Relaxed crystal structures

YAl3O6 (C2/c), relaxed in r2SCAN:
{"group": "C2/c", "cell": {"a": 9.83, "b": 8.524, "c": 5.253, "beta": 104.29}, "sites": [["Y", "4e", 0, 0.1819, 0.25], ["Al", "4e", 0, 0.5869, 0.25], ["Al", "8f", 0.2141, 0.1011, 0.7844], ["O", "8f", 0.1015, 0.4113, 0.1199], ["O", "8f", 0.1255, 0.2711, 0.6566], ["O", "8f", 0.1399, -0.0329, 0.5326]]}

BeAl2SiO6 (Pnma), relaxed in r2SCAN:
{"group": "Pbnm", "cell": {"a": 4.32, "b": 9.264, "c": 8.008}, "sites": [["Al", "8d", 0.9907, 0.6283, 0.4322], ["Si", "4c", 0.9717, 0.9044, 0.25], ["Be", "4c", 0.4245, 0.719, 0.25], ["O", "4c", 0.7849, 0.7223, 0.25], ["O", "4c", 0.2828, 0.5571, 0.25], ["O", "8d", 0.2311, 0.7975, 0.0983], ["O", "8d", 0.7329, 0.9608, 0.0908]]}

BeAl2SiO6 (Pna21), relaxed in r2SCAN:
{"group": "Pna2_1", "cell": {"a": 9.346, "b": 4.352, "c": 7.938}, "sites": [["Si", "4a", 0.6272, 0.9996, 0.4322], ["Al", "4a", 0.6272, 0.9962, 0.0706], ["Al", "4a", 0.9064, 0.9813, 0.2517], ["Be", "4a", 0.7179, 0.4319, 0.2521], ["O", "4a", 0.714, 0.7923, 0.2587], ["O", "4a", 0.5651, 0.26, 0.2553], ["O", "4a", 0.7927, 0.2617, 0.0893], ["O", "4a", 0.7876, 0.2377, 0.4107], ["O", "4a", 0.9576, 0.7245, 0.0791], ["O", "4a", 0.9725, 0.7156, 0.4142]]}

BeAl2GeO6 (Pnma), relaxed in r2SCAN:
{"group": "Pbnm", "cell": {"a": 4.394, "b": 9.512, "c": 8.105}, "sites": [["Al", "8d", 0.9912, 0.6287, 0.4316], ["Ge", "4c", 0.9778, 0.9061, 0.25], ["Be", "4c", 0.4258, 0.7179, 0.25], ["O", "4c", 0.7825, 0.7166, 0.25], ["O", "4c", 0.2696, 0.5633, 0.25], ["O", "8d", 0.2409, 0.7929, 0.0958], ["O", "8d", 0.7266, 0.9636, 0.0845]]}

BeAl2GeO6 (Pna21), relaxed in r2SCAN:
{"group": "Pna2_1", "cell": {"a": 9.526, "b": 4.406, "c": 8.13}, "sites": [["Ge", "4a", 0.6263, 0.9973, 0.4322], ["Al", "4a", 0.6294, 0.9952, 0.0703], ["Al", "4a", 0.9065, 0.9813, 0.251], ["Be", "4a", 0.7184, 0.43, 0.2502], ["O", "4a", 0.7177, 0.7867, 0.2508], ["O", "4a", 0.5655, 0.2674, 0.2509], ["O", "4a", 0.7924, 0.2496, 0.0944], ["O", "4a", 0.7911, 0.2456, 0.4063], ["O", "4a", 0.965, 0.7273, 0.0854], ["O", "4a", 0.9639, 0.7238, 0.416]]}

Al3BO6 (P21/m), relaxed in r2SCAN:
{"group": "P2_1/m", "cell": {"a": 10.592, "b": 5.665, "c": 10.226, "beta": 90.36}, "sites": [["Al", "2a", 0, 0, 0], ["Al", "2b", 0.5, 0, 0], ["Al", "2c", 0, 0, 0.5], ["Al", "2d", 0.5, 0, 0.5], ["Al", "2e", 0.4437, 0.25, 0.2214], ["Al", "2e", 0.2207, 0.25, 0.0761], ["Al", "2e", 0.2567, 0.25, 0.4299], ["Al", "2e", 0.9455, 0.25, 0.2686], ["Al", "2e", 0.718, 0.25, 0.4022], ["B", "2e", 0.0064, 0.75, 0.2509], ["B", "2e", 0.4985, 0.75, 0.2484], ["B", "2e", 0.7539, 0.25, 0.0582], ["O", "2e", 0.2765, 0.25, 0.2536], ["O", "2e", 0.0362, 0.25, 0.1156], ["O", "2e", 0.9947, 0.75, 0.1197], ["O", "2e", 0.1064, 0.25, 0.4874], ["O", "2e", 0.3907, 0.25, 0.0387], ["O", "4f", 0.1807, 0.9682, 0.9916], ["O", "4f", 0.4987, 0.9564, 0.1795], ["O", "2e", 0.7798, 0.25, 0.2219], ["O", "2e", 0.5165, 0.25, 0.3784], ["O", "2e", 0.4957, 0.75, 0.3787], ["O", "2e", 0.6213, 0.25, 0.0289], ["O", "2e", 0.8856, 0.25, 0.4455], ["O", "4f", 0.6738, -0.0027, 0.4966], ["O", "4f", 0.0113, 0.9596, 0.3167]]}

Al3BO6 (Pm), relaxed in r2SCAN:
{"group": "Pm", "cell": {"a": 7.599, "b": 5.556, "c": 7.626, "beta": 90.57}, "sites": [["Al", "2c", 0, 0.2645, 0], ["Al", "2c", 0.5123, 0.2415, 0.495], ["Al", "1a", 0.1593, 0, 0.3326], ["Al", "1a", 0.8544, 0, 0.6734], ["Al", "1a", 0.2341, 0, 0.6959], ["Al", "1b", 0.6541, 0.5, 0.1567], ["Al", "1b", 0.351, 0.5, 0.8335], ["B", "1b", 0.237, 0.5, 0.2681], ["B", "1b", 0.7768, 0.5, 0.7197], ["B", "1a", 0.7258, 0, 0.2244], ["O", "2c", 0.1559, 0.2824, 0.2191], ["O", "2c", 0.844, 0.2847, 0.7846], ["O", "2c", 0.6528, 0.2167, 0.2759], ["O", "2c", 0.3655, 0.2552, 0.6905], ["O", "1a", 0.3689, 0, 0.4172], ["O", "1b", 0.3874, 0.5, 0.3734], ["O", "1a", 0.6528, 0, 0.5738], ["O", "1b", 0.6546, 0.5, 0.5828], ["O", "1a", 0.8771, 0, 0.1204], ["O", "1b", 0.8696, 0.5, 0.0915], ["O", "1a", 0.0991, 0, 0.8896], ["O", "1b", 0.1367, 0.5, 0.9101], ["O", "1a", 0.0466, 0, 0.5385], ["O", "1b", 0.5021, 0.5, -0.0035]]}
